Relaxed crystal structures

Mo2TcC (R-3m), relaxed in r2SCAN:
{"group": "R-3m", "cell": {"a": 2.983, "c": 20.255}, "sites": [["C", "3a", 0, 0, 0], ["Tc", "3b", 0, 0, 0.5], ["Mo", "6c", 0, 0, 0.2742]]}

V2TcC (R-3m), relaxed in r2SCAN:
{"group": "R-3m", "cell": {"a": 2.856, "c": 19.5}, "sites": [["C", "3a", 0, 0, 0], ["Tc", "3b", 0, 0, 0.5], ["V", "6c", 0, 0, 0.2738]]}

MgTcC2 (R-3m), relaxed in revTPSS:
{"group": "R-3m", "cell": {"a": 2.941, "c": 16.56}, "sites": [["Tc", "3a", 0, 0, 0], ["Mg", "3b", 0, 0, 0.5], ["C", "6c", 0, 0, 0.2562]]}
